Relaxed surfaces of BeCdSn2As4 (I-42m)

Miller indices refer to the conventional cell with roughly a = 6.0 Å, c = 11.6 Å. A slab's termination, or an adsorbate's site, needn't be the most stable one. Unless it was free, the lattice is the bulk crystal's, which may come from another functional.

A (001) slab (24 As, 6 Be, 6 Cd and 12 Sn atoms), relaxed in r2SCAN+rVV10 with the first 28 atoms held:
48
Lattice="8.314 0 0 0 8.314 0 0 0 31.535" pbc="T T F"
As 4.157 1.864 11.635
As 0 2.293 11.635
As 0 6.021 11.635
As 4.157 6.45 11.635
Cd 0 0 12.908
Be 4.157 0 12.908
Be 0 4.157 12.908
Cd 4.157 4.157 12.908
As 2.293 0 14.182
As 6.021 0 14.182
As 1.864 4.157 14.182
As 6.45 4.157 14.182
Sn 2.079 2.079 15.767
Sn 6.236 2.079 15.767
Sn 2.079 6.236 15.767
Sn 6.236 6.236 15.767
As 0 1.864 17.353
As 4.157 2.293 17.353
As 4.157 6.021 17.353
As 0 6.45 17.353
Be 0 0 18.627
Cd 4.157 0 18.627
Cd 0 4.157 18.627
Be 4.157 4.157 18.627
As 1.864 0 19.9
As 6.45 0 19.9
As 2.293 4.157 19.9
As 6.021 4.157 19.9
Cd 4.157 0 5.67
Be 0 0 8.398
As 2.11 0 8.379
As 6.204 0 8.379
As 2.914 4.157 8.447
As 5.4 4.157 8.447
Sn 2.139 2.102 10.034
Sn 6.175 2.102 10.034
Sn 2.139 6.212 10.034
Sn 6.175 6.212 10.034
Sn 2.09 2.057 21.5
Sn 6.224 2.057 21.5
Sn 2.09 6.257 21.5
Sn 6.224 6.257 21.5
As 4.157 1.656 23.144
Be 0 4.157 23.091
As 4.157 6.658 23.144
As 0 2.058 23.157
As 0 6.256 23.157
Cd 4.157 4.157 23.449

A (102) slab (24 As, 6 Be, 6 Cd and 12 Sn atoms), relaxed in r2SCAN+rVV10:
48
Lattice="5.8789 0 0 0 16.4026 0 0 0 25.063" pbc="T T F"
As 1.641 8.527 7.004
As 1.244 4.291 7.093
As 1.535 12.127 7.25
As 1.167 16.359 7.325
Cd 2.568 2.103 7.781
Sn 2.613 6.357 7.859
Be 2.646 10.297 7.886
Sn 2.635 14.391 7.926
Cd 0.193 8.202 9.228
As 4.342 10.192 9.272
Be 0.136 0.021 9.361
As 4.629 1.827 9.381
Sn 0.086 4.085 9.448
Sn 0.048 12.262 9.41
As 4.678 14.567 9.478
As 4.41 6.194 9.747
As 1.389 16.367 11.265
As 1.678 7.928 11.443
Sn 3.055 1.983 11.507
As 1.724 4.257 11.52
Cd 3.006 14.305 11.536
Be 3.033 6.122 11.565
Sn 3.026 10.168 11.552
As 1.401 12.226 11.668
As 4.34 6.057 13.395
Cd 0.067 3.978 13.528
Sn 0.086 8.114 13.511
Be 0.094 12.161 13.498
As 4.663 14.025 13.543
As 4.618 10.355 13.62
Sn 0.116 16.299 13.556
As 4.329 1.915 13.798
As 1.47 12.089 15.316
As 1.738 3.715 15.585
Sn 3.025 14.197 15.615
As 1.69 0.053 15.682
Be 3.075 1.859 15.703
Sn 2.988 6.021 15.653
As 1.402 8.09 15.791
Cd 3.132 10.08 15.835
Sn 5.575 3.892 17.138
Be 5.586 7.986 17.177
Sn 5.553 11.925 17.204
Cd 5.507 16.179 17.282
As 4.107 1.924 17.738
As 4.475 6.156 17.813
As 4.183 13.992 17.97
As 4.581 9.755 18.059

A (001) slab (12 As, 3 Be, 3 Cd and 6 Sn atoms), relaxed in r2SCAN+rVV10 with the first 12 atoms held:
24
Lattice="5.8789 0 0 0 5.8789 0 0 0 30.2617" pbc="T T F"
As 4.258 1.621 11.635
As 1.621 4.258 11.635
Cd 0 0 12.908
Be 2.939 2.939 12.908
As 1.621 1.621 14.182
As 4.258 4.258 14.182
Sn 2.939 0 15.767
Sn 0 2.939 15.767
As 4.561 1.318 17.353
As 1.318 4.561 17.353
Be 0 0 18.627
Cd 2.939 2.939 18.627
Cd 2.939 2.939 5.62
Be 0 0 8.36
As 1.492 1.492 8.366
As 4.387 4.387 8.366
Sn 2.939 0 10.037
Sn 0 2.939 10.037
As 1.291 1.291 19.891
As 4.588 4.588 19.891
Sn 2.939 0 21.483
Sn 0 2.939 21.483
As 3.817 2.062 23.04
As 2.062 3.817 23.04

A (114) slab (20 As, 5 Be, 5 Cd and 10 Sn atoms), relaxed in r2SCAN+rVV10 with the first 16 atoms held:
40
Lattice="8.314 0 0 4.157 10.0907 0 0 0 25.3599" pbc="T T F"
Sn 2.079 3.333 10.974
Sn 6.236 3.333 10.974
As 6.45 5.944 11.103
As 10.178 5.944 11.103
As 4.157 9.276 11.902
As 8.314 8.923 12.144
Cd 4.157 6.666 12.152
Be 8.314 6.666 12.152
Sn 6.236 9.998 13.33
Sn 10.393 9.998 13.33
As 2.293 2.519 13.458
As 6.021 2.519 13.458
As 8.314 5.851 14.257
Be 4.157 3.241 14.507
Cd 8.314 3.241 14.507
As 4.157 5.498 14.5
As 8.314 6.295 7.023
As 4.157 5.932 7.193
Cd 8.314 4.003 8.027
Be 4.157 4.208 8.343
Sn 6.224 6.893 8.598
Sn 10.404 6.893 8.598
As 5.987 9.444 8.605
As 10.641 9.444 8.605
As 4.157 2.501 9.574
Cd 8.314 9.82 9.624
Be 4.157 9.944 9.739
As 8.314 2.168 9.785
Sn 6.291 6.476 15.749
Sn 10.337 6.476 15.749
As 6.072 9.126 15.85
As 10.556 9.126 15.85
Be 4.157 10.048 16.376
Cd 4.157 0.186 16.536
As 4.157 2.76 16.746
As 8.314 2.066 16.875
As 7.082 5.829 18.194
As 9.546 5.829 18.194
Sn 1.978 3.182 18.253
Sn 6.336 3.182 18.253

A (103) slab (32 As, 8 Be, 8 Cd and 16 Sn atoms), relaxed in r2SCAN+rVV10:
64
Lattice="5.8789 0 0 0 21.0203 0 0 0 27.1743" pbc="T T F"
As 4.332 1.873 7.232
Sn 0.043 4.16 7.487
As 2.134 11.834 7.941
Be 5.79 0.628 8.022
As 3.9 5.874 8.172
As 1.132 16.215 8.251
Sn 2.728 14.28 8.685
As 3.904 10.346 8.85
Cd 2.616 18.172 9.021
As 1.476 20.596 8.996
Cd 5.631 7.401 9.078
Sn 3.034 1.745 9.464
Sn 0.047 11.901 9.727
As 1.522 3.822 9.851
Be 3.001 5.521 10.194
As 4.79 14.235 10.17
Be 0.171 16.118 10.343
As 1.702 7.39 10.747
As 4.649 17.891 10.65
Sn 0.017 20.172 11.147
Sn 2.975 9.619 11.269
As 4.294 1.132 11.706
Cd 0.054 3.2 11.887
As 1.341 11.528 11.966
As 4.248 5.203 12.102
Cd 3.001 13.571 12.068
As 1.425 15.681 12.184
Sn 0.057 7.095 12.815
Sn 3.058 17.646 12.763
As 1.685 19.866 13.161
As 4.587 9.309 13.309
Be 2.948 0.704 13.451
Be 0.009 11.096 13.724
As 1.648 2.491 13.865
As 4.625 12.954 14.013
Sn 2.997 4.705 14.36
Sn 0.118 15.174 14.411
As 4.364 17.139 14.99
As 1.309 6.597 15.072
Cd 0.062 19.249 15.107
As 4.281 0.272 15.209
Cd 2.993 8.6 15.288
As 1.355 10.668 15.469
Sn 0.035 2.18 15.906
Sn 2.957 12.649 16.027
As 4.641 4.41 16.428
As 1.71 14.929 16.524
Be 3.111 16.703 16.831
Be 0.061 6.279 16.98
As 1.851 18.586 17.004
As 4.461 7.978 17.323
Sn 2.986 20.919 17.448
Sn 0.094 10.055 17.71
Cd 2.691 4.399 18.097
As 4.415 12.225 18.178
Cd 5.555 14.648 18.154
As 0.964 1.454 18.325
Sn 5.668 18.541 18.489
As 4.071 16.605 18.924
As 0.961 5.926 19.002
Be 2.85 11.172 19.152
As 5.074 20.986 19.234
Sn 2.983 7.64 19.687
As 1.393 9.927 19.943

A (112) slab (16 As, 4 Be, 4 Cd and 8 Sn atoms), relaxed in r2SCAN+rVV10 with the first 16 atoms held:
32
Lattice="7.0697 0 0 0 8.314 0 0 0 25.5731" pbc="T T F"
As 2.378 4.157 10.552
As 2.126 0 10.899
As 6.04 1.864 10.91
As 6.04 6.45 10.91
Be 0 0 11.658
Sn 3.535 2.079 11.658
Cd 0 4.157 11.658
Sn 3.535 6.236 11.658
As 7.003 0 13.915
As 3.595 2.293 14.272
As 6.751 4.157 14.262
As 3.595 6.021 14.272
Cd 4.625 0 15.021
Sn 1.09 2.079 15.021
Be 4.625 4.157 15.021
Sn 1.09 6.236 15.021
As 5.231 0 6.978
As 4.83 4.157 7.263
As 1.643 2.3 8.066
As 1.643 6.014 8.066
Cd 2.893 0 8.199
Be 2.8 4.157 8.235
Sn 6.098 2.1 8.292
Sn 6.098 6.214 8.292
As 4.751 4.157 17.286
As 4.35 0 17.631
As 1.04 1.868 17.652
As 1.04 6.446 17.652
Be 2.179 0 17.811
Cd 2.243 4.157 17.862
Sn 5.632 2.079 18.686
Sn 5.632 6.235 18.686
